Relaxed structures: P-3m1 HfSe2(0001) on P63/mmc WSe2(0001)

3 cells of HfSe2(0001) on 4 of WSe2(0001), with [01-10] along [11-20]; the film is strained by +1.5% and +1.5% in the plane and −1.1% along its normal. The learned potential PET-MAD placed the film on the substrate, for up to three pairs of terminations. DFT then relaxed up to 6 Å on each side of the interface, with the rest of the substrate held and the rest of the film rigid, and the same atoms of each slab alone.

The interface (12 Hf, 56 Se and 16 W atoms), relaxed in r2SCAN+rVV10:
84
Lattice="6.5986 0 0 -3.2993 5.7146 0 0 0 61.44" pbc="T T F"
Se 1.656 0.946 6.688
Se 4.955 0.946 6.688
Se 0.006 3.803 6.688
Se 3.306 3.803 6.688
W 0.004 1.898 8.352
W 3.303 1.898 8.352
W -1.646 4.755 8.352
W 1.653 4.755 8.352
Se 1.653 0.945 10.012
Se 4.953 0.945 10.012
Se 0.004 3.803 10.012
Se 3.303 3.803 10.012
Se 0 1.905 13.328
Se 3.299 1.905 13.328
Se -1.65 4.762 13.328
Se 1.65 4.762 13.328
W 1.65 0.952 14.994
W 4.949 0.952 14.994
W 0 3.81 14.994
W 3.299 3.81 14.994
Se 0 1.905 16.66
Se 3.299 1.905 16.66
Se -1.65 4.762 16.66
Se 1.65 4.762 16.66
Se 1.65 0.952 19.87
Se 4.949 0.952 19.87
Se 0 3.81 19.87
Se 3.299 3.81 19.87
W 0 1.905 21.536
W 3.299 1.905 21.536
W -1.65 4.762 21.536
W 1.65 4.762 21.536
Se 1.65 0.952 23.202
Se 4.949 0.952 23.202
Se 0 3.81 23.202
Se 3.299 3.81 23.202
Se 0.006 1.896 26.486
Se 3.306 1.901 26.485
Se -1.646 4.757 26.487
Se 1.65 4.754 26.485
W 1.658 0.947 28.153
W 4.955 0.944 28.15
W 0 3.8 28.153
W 3.303 3.808 28.152
Se 0.007 1.892 29.819
Se 3.311 1.904 29.812
Se -1.646 4.758 29.824
Se 1.645 4.753 29.814
Se 2.67 1.251 33.264
Se -0.621 3.164 33.256
Se 2.684 5.071 33.26
Hf 0.479 1.255 34.8
Hf 3.778 3.163 34.788
Hf 0.477 5.065 34.792
Se 4.875 1.258 36.325
Se 1.579 3.164 36.326
Se -1.72 5.063 36.33
Se 2.683 1.252 39.426
Se -0.616 3.157 39.426
Se 2.683 5.062 39.426
Hf 0.487 1.255 40.956
Hf 3.787 3.16 40.956
Hf 0.487 5.064 40.956
Se 4.885 1.255 42.486
Se 1.585 3.16 42.486
Se -1.714 5.064 42.486
Se 2.683 1.252 45.548
Se -0.616 3.157 45.548
Se 2.683 5.062 45.548
Hf 0.487 1.255 47.079
Hf 3.787 3.16 47.079
Hf 0.487 5.064 47.079
Se 4.885 1.255 48.608
Se 1.585 3.16 48.608
Se -1.714 5.064 48.608
Se 2.677 1.257 51.707
Se -0.623 3.162 51.707
Se 2.677 5.066 51.707
Hf 0.479 1.251 53.234
Hf 3.778 3.156 53.234
Hf 0.479 5.061 53.234
Se 4.878 1.257 54.762
Se 1.579 3.162 54.762
Se -1.72 5.067 54.762

The strained slab of P-3m1 HfSe2(0001) alone (12 Hf and 24 Se atoms), relaxed in r2SCAN+rVV10:
36
Lattice="6.5986 0 0 -3.2993 5.7146 0 0 0 34.56" pbc="T T F"
Se 2.693 1.249 6.524
Se -0.606 3.154 6.524
Se 2.693 5.059 6.524
Hf 0.494 1.249 8.058
Hf 3.793 3.154 8.058
Hf 0.494 5.059 8.058
Se 4.893 1.25 9.591
Se 1.594 3.154 9.591
Se -1.706 5.059 9.591
Se 2.69 1.246 12.689
Se -0.609 3.151 12.689
Se 2.69 5.056 12.689
Hf 0.494 1.248 14.219
Hf 3.793 3.153 14.219
Hf 0.494 5.058 14.219
Se 4.892 1.248 15.749
Se 1.592 3.153 15.749
Se -1.707 5.058 15.749
Se 2.69 1.246 18.812
Se -0.609 3.151 18.812
Se 2.69 5.056 18.812
Hf 0.494 1.248 20.342
Hf 3.793 3.153 20.342
Hf 0.494 5.058 20.342
Se 4.892 1.248 21.872
Se 1.592 3.153 21.872
Se -1.707 5.058 21.872
Se 2.684 1.25 24.97
Se -0.616 3.155 24.97
Se 2.684 5.06 24.97
Hf 0.486 1.245 26.497
Hf 3.785 3.15 26.497
Hf 0.486 5.055 26.497
Se 4.885 1.251 28.025
Se 1.586 3.156 28.025
Se -1.713 5.061 28.025
